Relaxed structures: Im-3m Mo(110) on Pmmn Cu3Al(100)

10 cells of Mo(110) on 3 of Cu3Al(100), with [3-31] along [01-1]; the film is strained by −0.9% and −1.0% in the plane and +0.7% along its normal. The learned potential PET-MAD placed the film on the substrate, for up to three pairs of terminations. DFT then relaxed up to 6 Å on each side of the interface, with the rest of the substrate held and the rest of the film rigid, and the same atoms of each slab alone.

The interface (Al18Cu54Mo60), relaxed in r2SCAN+rVV10:
132
Lattice="4.4982 5.0961 0 -8.9964 5.0961 0 0 0 38.4" pbc="T T F"
Al -0.741 2.546 7.273
Al -5.239 7.642 7.273
Al -0.741 7.642 7.273
Cu -2.994 3.82 7.366
Cu 1.505 3.82 7.366
Cu -5.243 5.094 7.365
Cu -0.745 5.094 7.365
Cu 3.753 5.094 7.365
Cu -7.488 6.368 7.365
Cu -2.99 6.368 7.365
Cu 1.508 6.368 7.365
Cu -2.994 8.916 7.366
Cu -1.52 1.283 9.439
Cu -3.778 2.546 9.442
Cu 0.72 2.546 9.442
Cu -6.02 3.812 9.437
Cu -1.522 3.812 9.437
Cu 2.976 3.812 9.437
Al -8.262 5.096 9.429
Al -3.764 5.096 9.429
Al 0.734 5.096 9.429
Cu -6.018 6.379 9.439
Cu -1.52 6.379 9.439
Cu -3.778 7.642 9.442
Al -0.755 2.549 11.511
Cu -2.994 3.824 11.508
Cu 1.504 3.824 11.508
Cu -5.249 5.095 11.506
Cu -0.75 5.095 11.506
Cu 3.748 5.095 11.506
Cu -7.493 6.366 11.509
Cu -2.995 6.366 11.509
Cu 1.504 6.366 11.509
Al -5.253 7.645 11.511
Al -0.755 7.645 11.511
Cu -2.994 8.92 11.508
Cu -1.532 1.277 13.585
Cu -3.76 2.534 13.585
Cu 0.723 2.546 13.575
Cu -6.029 3.817 13.586
Cu -1.545 3.832 13.582
Cu 2.955 3.82 13.598
Al -8.276 5.08 13.594
Al -3.789 5.096 13.595
Al 0.719 5.086 13.608
Cu -6.044 6.386 13.588
Cu -1.54 6.377 13.592
Cu -3.764 7.635 13.594
Al -0.761 2.586 15.639
Cu -5.28 5.127 15.649
Cu -3.025 3.811 15.657
Cu 1.519 3.794 15.713
Cu -0.738 5.122 15.684
Cu 3.761 5.094 15.675
Cu -2.979 6.341 15.706
Cu 1.54 6.325 15.695
Cu -7.533 6.351 15.653
Al -0.715 7.632 15.668
Al -5.208 7.673 15.682
Cu -2.954 8.876 15.69
Cu -1.406 1.306 17.727
Cu -5.916 3.838 17.72
Cu -1.651 3.944 17.687
Al -3.867 5.073 17.744
Cu -6.155 6.522 17.677
Cu -3.687 2.385 17.807
Cu 0.644 2.504 17.784
Cu 2.925 3.887 17.819
Al -8.189 4.921 17.779
Al 0.697 4.997 17.837
Cu -1.563 6.452 17.83
Cu -3.799 7.548 17.903
Mo 0.489 0.92 20.108
Mo -1.243 3.34 20.077
Mo -3.99 3.448 20.085
Mo 1.451 3.413 20.103
Mo -5.742 5.891 20.057
Mo 2.276 5.934 20.091
Mo -3.057 5.956 20.12
Mo -0.383 5.964 20.12
Mo -4.869 8.508 20.118
Mo -2.219 8.496 20.087
Mo -3.08 2.138 22.308
Mo -0.382 2.13 22.3
Mo -7.572 4.681 22.309
Mo -4.88 4.678 22.297
Mo -2.172 4.665 22.317
Mo 0.519 4.673 22.313
Mo 3.221 4.683 22.322
Mo -6.668 7.218 22.301
Mo -3.981 7.224 22.314
Mo -1.273 7.23 22.307
Mo 0.522 0.857 24.55
Mo -3.979 3.403 24.548
Mo -1.276 3.403 24.55
Mo 1.42 3.398 24.543
Mo -5.774 5.95 24.548
Mo -3.077 5.949 24.541
Mo 2.321 5.953 24.543
Mo -4.877 8.5 24.549
Mo -2.177 8.501 24.543
Mo -0.377 5.953 24.551
Mo -3.078 2.13 26.782
Mo -0.379 2.13 26.782
Mo -7.576 4.678 26.782
Mo -4.877 4.678 26.782
Mo -2.178 4.678 26.782
Mo 0.521 4.678 26.782
Mo 3.22 4.678 26.782
Mo -6.676 7.226 26.782
Mo -3.977 7.226 26.782
Mo -1.278 7.226 26.782
Mo 0.525 0.855 29.019
Mo -3.974 3.403 29.019
Mo -1.275 3.403 29.019
Mo 1.424 3.403 29.019
Mo -5.773 5.951 29.019
Mo -3.074 5.951 29.019
Mo -0.375 5.951 29.019
Mo 2.324 5.951 29.019
Mo -4.873 8.499 29.019
Mo -2.174 8.499 29.019
Mo -3.075 2.132 31.172
Mo -0.376 2.132 31.172
Mo -7.573 4.68 31.172
Mo -4.874 4.68 31.172
Mo -2.175 4.68 31.172
Mo 0.524 4.68 31.172
Mo 3.223 4.68 31.172
Mo -6.673 7.228 31.172
Mo -3.974 7.228 31.172
Mo -1.275 7.228 31.172

The strained slab of Im-3m Mo(110) alone (Mo60), relaxed in r2SCAN+rVV10:
60
Lattice="4.4982 5.0961 0 -8.9964 5.0961 0 0 0 25.6" pbc="T T F"
Mo 0.512 0.849 7.285
Mo -3.986 3.397 7.285
Mo -1.288 3.397 7.285
Mo 1.411 3.397 7.285
Mo -5.786 5.945 7.285
Mo -3.087 5.945 7.285
Mo -0.388 5.945 7.285
Mo 2.311 5.945 7.285
Mo -4.886 8.493 7.285
Mo -2.187 8.493 7.285
Mo -3.087 2.123 9.421
Mo -0.388 2.123 9.421
Mo -7.585 4.671 9.421
Mo -4.886 4.671 9.421
Mo -2.187 4.671 9.421
Mo 0.512 4.671 9.421
Mo 3.211 4.671 9.421
Mo -6.686 7.219 9.421
Mo -3.987 7.219 9.421
Mo -1.288 7.219 9.421
Mo 0.511 0.849 11.669
Mo -3.987 3.397 11.669
Mo -1.288 3.397 11.669
Mo 1.411 3.397 11.669
Mo -5.786 5.945 11.669
Mo -3.087 5.945 11.669
Mo -0.388 5.945 11.669
Mo 2.311 5.945 11.669
Mo -4.886 8.493 11.669
Mo -2.188 8.493 11.669
Mo -3.088 2.123 13.913
Mo -0.389 2.123 13.913
Mo -7.586 4.671 13.913
Mo -4.887 4.671 13.913
Mo -2.188 4.671 13.913
Mo 0.511 4.671 13.913
Mo 3.209 4.671 13.913
Mo -6.686 7.219 13.913
Mo -3.988 7.219 13.913
Mo -1.289 7.219 13.913
Mo 0.514 0.848 16.151
Mo -3.984 3.396 16.151
Mo -1.285 3.396 16.151
Mo 1.414 3.396 16.151
Mo -5.783 5.944 16.151
Mo -3.084 5.944 16.151
Mo -0.385 5.944 16.151
Mo 2.314 5.944 16.151
Mo -4.883 8.492 16.151
Mo -2.184 8.492 16.151
Mo -3.085 2.125 18.303
Mo -0.386 2.125 18.303
Mo -7.583 4.673 18.303
Mo -4.884 4.673 18.303
Mo -2.185 4.673 18.303
Mo 0.514 4.673 18.303
Mo 3.213 4.673 18.303
Mo -6.683 7.221 18.303
Mo -3.984 7.221 18.303
Mo -1.285 7.221 18.303
